Relaxed structures from a DFT study of Sn on Ga's site at the threading mixed (a+c) dislocation in GaN (P63mc)

They can include metastable forms and reference structures, such as a clean host or a free molecule. Learned potentials proposed many of the starting structures, and made any amorphous part.

The defect in the dipole's cell (Ga335N336Sn, charge +1), relaxed in r2SCAN:
672
Lattice="19.2073 -19.3712 2.4399 18.9034 19.3712 -3.2153 0 0 10.3674" pbc="T T T"
N 16.966 11.988 -1.852
N 21.713 9.213 -1.774
N 20.179 11.981 -1.751
N 23.342 11.994 -1.793
N 15.515 14.833 -1.784
N 18.751 14.763 -1.646
N 21.934 14.761 -1.631
Ga 28.039 7.453 -1.515
Ga 13.686 10.144 -1.536
Ga 15.298 7.28 -1.375
Ga 26.451 10.165 -1.376
N 20.64 17.535 -1.423
N 17.465 17.57 -1.426
Ga 16.903 10.109 -1.265
Ga 15.361 12.935 -1.292
Ga 24.91 7.428 -1.204
Ga 23.302 10.159 -1.18
Ga 24.943 12.916 -1.186
Ga 26.613 4.725 -1.131
Ga 18.549 7.345 -1.137
Ga 21.757 7.388 -1.085
Ga 20.121 10.129 -1.143
Ga 18.59 12.893 -1.115
Ga 21.784 12.906 -1.085
Ga 17.196 15.699 -0.979
Ga 20.332 4.612 -0.912
Ga 23.504 4.652 -0.939
Ga 20.381 15.672 -0.928
Ga 28.589 2.112 -0.793
Ga 25.445 1.929 -0.696
Ga 19.1 18.454 -0.702
Ga 35.353 0.979 -0.62
Ga 32.225 1.273 -0.604
Ga 19.135 1.822 -0.624
Ga 22.292 1.869 -0.634
Ga 30.311 -0.44 -0.487
N 32.569 4.782 -0.388
Ga 24.194 -0.88 -0.329
Ga 27.308 -0.76 -0.339
N 7.082 4.643 -0.279
Ga 12.849 0.537 -0.127
Ga 34.174 3.79 -0.117
N 10.355 4.577 -0.109
N 8.863 7.4 -0.06
Ga 26.144 -3.619 0.008
Ga 9.884 0.841 0.031
Ga 6.737 0.912 0.041
Sn 29.482 -3.467 0.144
Ga 3.576 0.92 0.055
N 10.525 10.215 0.107
N 31.385 -4.431 0.156
N 12.119 7.325 0.226
Ga 16.784 -3.801 0.311
Ga 5.447 3.696 0.265
Ga 8.656 3.664 0.333
N 29.546 4.805 0.255
N 13.717 4.407 0.406
N 27.976 7.473 0.425
N 13.729 10.167 0.435
Ga 7.21 6.469 0.455
Ga 11.927 3.572 0.56
Ga 10.427 6.411 0.644
N 15.331 7.277 0.597
N 26.405 10.185 0.568
N 12.2 -4.773 0.719
Ga 31.184 4.099 0.693
N 24.889 7.42 0.741
N 16.922 10.117 0.701
N 15.389 12.961 0.674
Ga 15.393 -6.589 0.826
Ga 31.288 -6.34 0.767
N 26.589 4.693 0.811
N 18.566 7.327 0.826
N 20.118 10.133 0.813
N 23.279 10.167 0.77
N 18.582 12.915 0.844
N 24.897 12.947 0.762
N 10.641 -7.438 0.877
N 17.128 4.501 0.929
Ga 29.602 6.613 0.874
N 21.759 7.374 0.869
Ga 12.081 9.199 0.877
N 21.755 12.928 0.868
N 33.492 -1.651 1.026
N 20.36 4.579 1.048
N 23.518 4.624 1.012
Ga 13.674 6.283 1.023
N 17.162 15.726 0.98
N 20.339 15.705 1.027
Ga 28.017 9.278 1.054
Ga 13.726 12.022 1.1
N 7.551 -7.387 1.231
Ga 13.841 -4.065 1.179
N 28.652 2.014 1.157
Ga 15.287 9.159 1.2
Ga 12.274 -6.585 1.327
N 9.226 -4.666 1.262
Ga 33.222 -3.52 1.311
N 35.368 1.028 1.338
N 32.247 1.327 1.334
N 19.165 1.778 1.334
N 22.328 1.834 1.323
N 25.489 1.881 1.262
Ga 26.499 6.538 1.309
Ga 24.88 9.251 1.338
N 19.053 18.493 1.251
N 30.291 -0.545 1.429
N 16.009 1.634 1.351
Ga 28.188 3.845 1.401
Ga 16.955 6.393 1.408
Ga 18.518 9.192 1.41
Ga 16.954 11.969 1.366
Ga 23.346 11.992 1.441
Ga 15.512 14.784 1.438
Ga 10.691 -9.239 1.492
N 6.165 -4.607 1.494
Ga 23.369 6.482 1.518
Ga 21.721 9.224 1.456
Ga 20.169 11.972 1.476
N 11.202 -1.986 1.56
N 24.229 -0.921 1.625
N 27.351 -0.832 1.605
Ga 15.605 3.505 1.589
Ga 20.191 6.448 1.55
Ga 18.732 14.74 1.578
Ga 21.917 14.745 1.599
N 8.061 -1.849 1.682
N 14.761 -1.366 1.701
N 17.898 -1.06 1.719
N 21.072 -0.966 1.657
Ga 18.809 3.649 1.745
Ga 25.13 3.741 1.68
Ga 9.165 -6.504 1.774
Ga 10.83 -3.823 1.845
N 4.902 -1.831 1.761
Ga 35.161 -0.848 1.761
N 12.832 0.569 1.802
Ga 21.993 3.699 1.768
N 34.142 3.862 1.815
Ga 17.448 17.537 1.8
Ga 20.616 17.513 1.804
N 23.015 -3.71 1.935
Ga 32.102 -0.58 1.9
N 19.863 -3.752 2.013
N 26.209 -3.666 1.965
N 3.6 0.944 2.009
N 6.761 0.941 1.995
N 9.899 0.884 1.983
Ga 23.961 0.956 2.042
Ga 27.149 1.059 1.988
Ga 30.384 1.545 2.042
N 23.072 -14.724 2.124
Ga 7.771 -3.708 2.132
Ga 17.666 0.827 2.102
Ga 20.8 0.91 2.075
Ga 33.861 2.01 2.133
N 19.903 -14.721 2.192
N 21.617 -6.489 2.182
N 24.81 -6.459 2.163
N 16.764 -3.885 2.248
N 29.424 -3.504 2.187
Ga 14.652 0.574 2.248
N 5.472 3.722 2.222
N 21.63 -11.981 2.268
N 24.828 -11.968 2.252
N 23.267 -9.226 2.257
N 26.486 -9.196 2.319
N 28.053 -6.393 2.319
Ga 4.641 -3.691 2.256
N 8.688 3.701 2.296
N 16.786 -14.656 2.383
N 18.474 -11.97 2.428
N 20.091 -9.249 2.354
N 18.469 -6.541 2.365
Ga 19.545 -1.886 2.434
Ga 22.701 -1.838 2.376
Ga 25.859 -1.78 2.368
Ga 29.011 -1.607 2.384
Ga 12.878 -1.404 2.403
Ga 9.709 -1.003 2.384
N 7.234 6.49 2.415
Ga 19.619 -18.45 2.532
Ga 16.386 -2.039 2.529
Ga 3.358 -0.922 2.493
Ga 6.527 -0.93 2.452
N 11.962 3.598 2.519
N 31.055 3.74 2.506
N 16.934 -9.259 2.612
N 10.464 6.432 2.611
Ga 21.48 -15.683 2.726
N 15.333 -11.938 2.745
N 31.362 -6.307 2.737
Ga 21.476 -4.625 2.682
Ga 24.641 -4.584 2.654
Ga 11.565 1.699 2.715
Ga 2.054 1.848 2.737
Ga 8.388 1.818 2.726
Ga 5.219 1.852 2.713
Ga 18.342 -15.674 2.84
Ga 23.228 -7.374 2.838
N 15.336 -6.562 2.764
Ga 27.878 -4.493 2.786
N 29.543 6.537 2.812
N 12.117 9.199 2.85
Ga 20.063 -12.919 2.94
Ga 23.223 -12.908 2.853
Ga 21.693 -10.155 2.935
Ga 24.87 -10.127 2.91
Ga 20.082 -7.413 2.944
Ga 26.43 -7.329 2.896
Ga 18.379 -4.687 2.851
Ga 7.102 4.614 2.943
Ga 32.667 4.673 2.861
Ga 28.081 -10.113 3.04
N 13.784 -9.242 3.004
N 13.723 -3.779 2.997
N 13.734 6.297 3.001
N 27.969 9.243 2.995
Ga 18.549 -10.164 3.113
Ga 10.36 4.53 3.103
N 13.726 12.06 3.069
Ga 16.939 -12.884 3.174
N 12.201 -11.895 3.192
Ga 16.963 -7.443 3.228
Ga 29.673 -7.274 3.154
N 33.172 -3.538 3.249
Ga 8.85 7.378 3.156
N 15.312 9.167 3.171
N 12.212 -6.528 3.267
Ga 15.312 -4.724 3.322
N 28.091 3.743 3.341
N 26.445 6.489 3.252
N 24.852 9.233 3.284
Ga 10.487 10.189 3.319
N 16.964 11.99 3.332
Ga 15.41 -10.144 3.441
N 10.635 -9.207 3.433
N 16.979 6.376 3.373
Ga 12.079 7.293 3.436
N 18.529 9.191 3.371
N 21.713 9.213 3.409
N 20.178 11.982 3.433
N 23.342 11.994 3.391
N 15.502 14.836 3.402
Ga 31.517 -4.51 3.478
N 15.537 3.519 3.525
Ga 29.691 4.747 3.501
N 20.18 6.424 3.507
N 23.336 6.448 3.468
N 18.745 14.765 3.539
Ga 13.83 -12.799 3.587
N 25.065 3.683 3.626
Ga 13.754 4.413 3.642
Ga 13.684 10.15 3.645
N 21.932 14.761 3.553
Ga 13.836 -7.446 3.663
N 9.104 -6.463 3.718
N 35.12 -0.815 3.712
N 18.766 3.619 3.702
N 21.944 3.655 3.721
Ga 28.039 7.451 3.669
N 10.734 -3.739 3.78
N 32.082 -0.574 3.834
Ga 15.297 7.281 3.808
Ga 26.451 10.164 3.808
N 20.638 17.535 3.761
N 17.462 17.57 3.758
Ga 12.264 -10.106 3.861
N 27.083 0.986 3.946
Ga 16.901 10.11 3.919
Ga 15.355 12.938 3.89
Ga 12.348 -4.728 3.965
N 20.748 0.86 4.028
N 23.902 0.899 3.997
N 30.298 1.368 3.972
Ga 18.549 7.345 4.047
Ga 24.911 7.427 3.979
Ga 20.121 10.13 4.04
Ga 23.302 10.159 4.004
Ga 24.943 12.916 3.998
Ga 10.707 -7.416 4.121
N 7.703 -3.658 4.078
N 17.618 0.786 4.051
N 33.849 2.089 4.081
Ga 17.082 4.551 4.142
Ga 26.614 4.721 4.053
Ga 21.757 7.387 4.099
Ga 18.588 12.894 4.068
Ga 21.784 12.906 4.099
N 4.586 -3.651 4.207
N 14.615 0.547 4.181
Ga 23.505 4.65 4.244
Ga 17.183 15.699 4.203
N 22.655 -1.891 4.33
N 25.82 -1.84 4.321
N 28.964 -1.732 4.323
Ga 33.482 -1.707 4.252
N 12.824 -1.327 4.339
N 9.649 -0.95 4.343
Ga 20.332 4.611 4.272
Ga 20.378 15.672 4.255
N 19.497 -1.941 4.388
N 3.304 -0.881 4.447
N 6.467 -0.882 4.407
Ga 28.59 2.097 4.393
N 19.638 -18.421 4.487
Ga 7.578 -7.385 4.472
Ga 9.256 -4.691 4.506
N 16.385 -2.117 4.479
Ga 22.294 1.868 4.55
Ga 25.45 1.922 4.487
Ga 19.098 18.453 4.482
N 21.431 -4.666 4.633
N 24.624 -4.619 4.612
Ga 35.35 0.98 4.565
Ga 32.215 1.263 4.581
Ga 15.984 1.709 4.574
Ga 19.136 1.821 4.559
N 21.496 -15.66 4.679
Ga 6.159 -4.622 4.731
N 27.899 -4.546 4.747
Ga 30.312 -0.492 4.708
N 11.501 1.785 4.673
N 2.003 1.889 4.69
N 5.173 1.892 4.668
N 8.348 1.868 4.682
N 18.344 -15.643 4.789
N 23.233 -12.89 4.807
N 23.213 -7.388 4.792
N 18.305 -4.745 4.796
Ga 11.149 -2.073 4.794
Ga 27.335 -0.79 4.843
N 32.565 4.779 4.795
N 20.055 -12.902 4.889
N 21.68 -10.152 4.885
N 24.879 -10.122 4.867
N 20.039 -7.433 4.891
N 26.442 -7.343 4.858
Ga 8.03 -1.883 4.909
Ga 14.732 -1.286 4.939
Ga 17.876 -0.998 4.941
Ga 21.046 -0.926 4.884
Ga 24.202 -0.883 4.855
N 7.082 4.643 4.905
N 28.109 -10.11 5.005
Ga 4.875 -1.853 4.99
N 16.907 -12.864 5.115
N 18.514 -10.165 5.058
N 29.717 -7.286 5.125
Ga 12.849 0.537 5.057
Ga 34.171 3.788 5.065
N 10.355 4.576 5.074
N 8.862 7.399 5.124
Ga 18.106 -17.503 5.249
N 16.895 -7.475 5.171
Ga 19.849 -3.712 5.246
Ga 22.991 -3.677 5.161
Ga 26.185 -3.624 5.187
Ga 9.884 0.841 5.215
Ga 3.576 0.92 5.238
Ga 6.737 0.912 5.224
N 15.196 -4.816 5.259
N 10.524 10.213 5.292
Ga 19.956 -14.755 5.427
Ga 23.108 -14.751 5.354
N 15.353 -10.166 5.382
Ga 21.614 -6.464 5.414
Ga 24.79 -6.432 5.388
N 31.32 -4.398 5.372
Ga 29.46 -3.54 5.405
Ga 5.447 3.696 5.448
N 29.547 4.805 5.439
N 12.119 7.324 5.41
N 13.757 -12.855 5.526
Ga 21.659 -11.992 5.501
Ga 24.837 -11.979 5.478
Ga 23.271 -9.217 5.487
Ga 26.469 -9.195 5.54
Ga 28.014 -6.383 5.53
Ga 16.785 -3.802 5.495
Ga 8.655 3.663 5.517
Ga 16.859 -14.708 5.625
Ga 20.115 -9.241 5.591
N 13.762 -7.482 5.603
Ga 18.489 -6.513 5.606
N 13.718 4.406 5.589
Ga 7.21 6.468 5.639
N 27.976 7.473 5.609
N 13.731 10.162 5.618
Ga 18.524 -11.988 5.668
Ga 11.927 3.572 5.743
N 12.201 -10.14 5.801
Ga 10.427 6.41 5.827
N 15.331 7.275 5.78
N 26.405 10.185 5.752
Ga 16.98 -9.271 5.854
Ga 31.279 -6.312 5.936
N 12.2 -4.773 5.903
Ga 31.184 4.094 5.882
N 24.888 7.42 5.925
N 16.922 10.116 5.884
N 24.897 12.947 5.946
N 15.388 12.96 5.859
Ga 15.396 -11.978 5.987
Ga 15.394 -6.59 6.01
N 26.588 4.695 5.994
N 18.566 7.327 6.01
N 20.118 10.133 5.997
N 23.279 10.168 5.954
N 18.582 12.914 6.027
N 10.641 -7.438 6.06
N 17.128 4.501 6.112
Ga 29.603 6.613 6.057
N 21.758 7.375 6.053
Ga 12.081 9.197 6.06
N 21.755 12.928 6.052
Ga 13.841 -9.271 6.248
N 33.485 -1.651 6.21
N 20.36 4.579 6.231
N 23.517 4.624 6.195
Ga 13.674 6.282 6.206
Ga 28.017 9.278 6.238
N 17.164 15.726 6.163
N 20.34 15.705 6.211
N 28.646 2.02 6.342
Ga 13.73 12.011 6.281
Ga 12.27 -11.934 6.435
N 7.551 -7.388 6.415
N 9.226 -4.666 6.446
Ga 13.842 -4.065 6.363
N 25.486 1.883 6.445
Ga 15.289 9.157 6.383
N 19.052 18.493 6.435
Ga 12.274 -6.585 6.511
Ga 33.162 -3.528 6.453
N 35.368 1.026 6.523
N 32.25 1.337 6.518
N 16.009 1.634 6.535
N 19.165 1.778 6.518
N 22.327 1.834 6.507
Ga 26.498 6.539 6.492
Ga 24.879 9.252 6.522
Ga 16.954 11.969 6.549
N 30.291 -0.499 6.627
Ga 28.187 3.848 6.583
Ga 16.956 6.392 6.592
Ga 18.518 9.192 6.594
Ga 21.721 9.224 6.64
Ga 23.346 11.992 6.625
Ga 15.512 14.787 6.613
Ga 10.691 -9.24 6.676
N 6.164 -4.608 6.678
N 11.202 -1.986 6.744
Ga 20.191 6.448 6.734
Ga 23.369 6.482 6.701
Ga 20.169 11.972 6.659
N 21.071 -0.966 6.841
N 24.226 -0.92 6.809
N 27.339 -0.824 6.787
Ga 15.605 3.505 6.772
Ga 18.732 14.74 6.76
Ga 21.918 14.745 6.782
N 4.902 -1.832 6.945
N 8.061 -1.849 6.866
N 14.761 -1.366 6.885
N 17.897 -1.06 6.903
Ga 35.155 -0.852 6.944
Ga 18.808 3.649 6.928
Ga 25.129 3.742 6.862
Ga 9.165 -6.504 6.958
Ga 10.83 -3.823 7.028
N 12.831 0.568 6.986
Ga 21.992 3.699 6.951
N 34.143 3.866 6.998
Ga 17.447 17.537 6.982
Ga 20.615 17.513 6.988
N 23.01 -3.711 7.117
N 26.191 -3.665 7.144
Ga 32.106 -0.572 7.083
N 18.054 -17.457 7.202
N 19.862 -3.752 7.197
N 3.6 0.943 7.193
N 6.761 0.941 7.178
N 9.899 0.883 7.166
Ga 23.959 0.957 7.224
Ga 27.144 1.061 7.165
Ga 30.375 1.525 7.215
N 23.072 -14.724 7.308
N 24.809 -6.46 7.347
Ga 7.771 -3.708 7.316
N 29.401 -3.507 7.332
Ga 17.666 0.827 7.286
Ga 20.799 0.91 7.259
Ga 33.863 2.015 7.314
N 19.903 -14.721 7.376
N 24.828 -11.969 7.435
N 23.267 -9.227 7.44
N 21.617 -6.49 7.365
N 16.764 -3.885 7.431
Ga 4.64 -3.691 7.44
Ga 14.652 0.574 7.432
N 5.472 3.721 7.406
N 21.63 -11.981 7.452
N 20.09 -9.25 7.538
N 26.485 -9.199 7.502
N 18.468 -6.542 7.549
N 28.051 -6.402 7.496
Ga 25.854 -1.78 7.546
Ga 29.009 -1.625 7.476
N 8.688 3.701 7.479
N 16.784 -14.658 7.567
N 18.474 -11.97 7.612
Ga 19.544 -1.886 7.617
Ga 22.698 -1.838 7.558
Ga 12.878 -1.404 7.587
Ga 9.708 -1.003 7.567
Ga 6.527 -0.93 7.636
N 7.233 6.49 7.599
Ga 19.619 -18.45 7.715
Ga 16.385 -2.039 7.712
Ga 3.357 -0.922 7.677
N 11.962 3.598 7.703
N 31.058 3.752 7.695
N 16.933 -9.26 7.796
Ga 24.631 -4.585 7.833
N 10.464 6.432 7.794
Ga 21.48 -15.683 7.91
N 15.332 -11.939 7.929
N 15.336 -6.562 7.948
N 31.367 -6.33 7.913
Ga 21.473 -4.626 7.864
Ga 27.859 -4.494 7.901
Ga 11.565 1.699 7.899
Ga 2.054 1.848 7.921
Ga 8.388 1.818 7.91
Ga 5.218 1.851 7.897
Ga 18.341 -15.674 8.024
Ga 23.222 -12.909 8.036
Ga 23.227 -7.375 8.02
Ga 18.378 -4.687 8.035
Ga 32.669 4.679 8.045
N 29.542 6.541 7.995
N 12.117 9.199 8.033
Ga 20.062 -12.919 8.124
Ga 21.692 -10.156 8.118
Ga 24.869 -10.128 8.093
Ga 20.081 -7.413 8.128
Ga 26.431 -7.331 8.075
Ga 7.102 4.614 8.127
Ga 28.081 -10.115 8.222
N 13.784 -9.242 8.187
N 13.723 -3.779 8.18
N 13.733 6.297 8.185
N 27.968 9.244 8.178
Ga 18.549 -10.164 8.297
Ga 29.669 -7.275 8.333
Ga 10.36 4.53 8.287
Ga 8.849 7.377 8.34
N 13.73 12.054 8.253
Ga 16.938 -12.885 8.358
N 12.201 -11.895 8.375
Ga 16.962 -7.443 8.412
N 33.18 -3.536 8.41
N 26.444 6.491 8.436
N 15.313 9.165 8.355
N 12.212 -6.528 8.45
Ga 15.312 -4.724 8.506
N 28.09 3.75 8.523
N 24.851 9.233 8.468
Ga 10.485 10.185 8.503
Ga 15.41 -10.145 8.624
N 10.635 -9.207 8.617
Ga 31.556 -4.542 8.608
N 16.98 6.376 8.557
Ga 12.079 7.293 8.62
N 18.529 9.191 8.555
N 15.537 3.519 8.708
Ga 29.693 4.752 8.683
N 20.18 6.424 8.69
N 23.336 6.449 8.652
Ga 13.829 -12.801 8.77
Ga 13.836 -7.446 8.847
N 25.065 3.687 8.809
Ga 13.754 4.413 8.825
N 9.104 -6.463 8.901
N 35.117 -0.817 8.896
N 18.765 3.619 8.886
N 21.944 3.655 8.905
Ga 12.264 -10.106 9.045
N 10.734 -3.739 8.963
N 32.082 -0.569 9.02
Ga 12.348 -4.728 9.149
N 27.082 0.998 9.128
N 17.618 0.787 9.235
N 20.748 0.86 9.212
N 23.901 0.902 9.181
N 30.305 1.395 9.156
Ga 10.707 -7.416 9.305
N 7.703 -3.658 9.261
N 33.856 2.093 9.264
Ga 17.082 4.55 9.326
N 4.587 -3.651 9.391
N 28.95 -1.661 9.442
Ga 33.478 -1.711 9.432
N 14.615 0.547 9.364
N 22.651 -1.891 9.513
N 25.816 -1.837 9.505
N 12.823 -1.327 9.523
N 9.648 -0.95 9.527
N 19.495 -1.941 9.572
N 3.304 -0.881 9.631
N 6.467 -0.882 9.591
N 19.638 -18.421 9.671
Ga 7.578 -7.385 9.656
Ga 9.256 -4.691 9.69
N 16.384 -2.117 9.662
N 21.425 -4.667 9.816
N 24.608 -4.623 9.794
Ga 15.984 1.71 9.758
N 21.496 -15.66 9.863
Ga 6.159 -4.622 9.914
N 27.832 -4.576 9.888
N 11.501 1.785 9.857
N 2.004 1.889 9.874
N 5.173 1.892 9.852
N 8.348 1.868 9.866
N 18.344 -15.643 9.973
N 23.232 -12.891 9.99
N 23.209 -7.39 9.975
N 26.435 -7.349 10.041
N 18.303 -4.745 9.979
Ga 11.149 -2.073 9.977
N 20.054 -12.903 10.073
N 21.679 -10.153 10.069
N 24.876 -10.124 10.051
N 20.038 -7.433 10.075
Ga 8.03 -1.883 10.092
Ga 14.731 -1.286 10.123
Ga 17.875 -0.998 10.125
Ga 21.043 -0.925 10.068
N 18.514 -10.164 10.241
N 28.108 -10.11 10.189
Ga 4.875 -1.853 10.174
N 16.908 -12.863 10.299
N 29.713 -7.28 10.309
Ga 22.98 -3.676 10.347
Ga 18.106 -17.504 10.433
N 16.895 -7.475 10.354
N 15.195 -4.815 10.443
Ga 19.846 -3.712 10.43
Ga 23.108 -14.752 10.537
Ga 19.956 -14.755 10.61
N 15.354 -10.165 10.565
Ga 21.612 -6.464 10.598
Ga 24.784 -6.435 10.573
N 13.758 -12.85 10.71
Ga 21.659 -11.992 10.685
Ga 24.836 -11.98 10.662
Ga 23.269 -9.219 10.671
Ga 26.465 -9.2 10.725
Ga 27.998 -6.406 10.726
Ga 16.86 -14.706 10.808
Ga 20.114 -9.241 10.775
N 13.762 -7.482 10.787
Ga 18.488 -6.513 10.79
Ga 18.525 -11.988 10.851
N 12.201 -10.138 10.984
Ga 16.98 -9.27 11.038
Ga 15.397 -11.976 11.17
Ga 13.841 -9.271 11.431
Ga 12.271 -11.932 11.618
N 18.055 -17.457 12.386
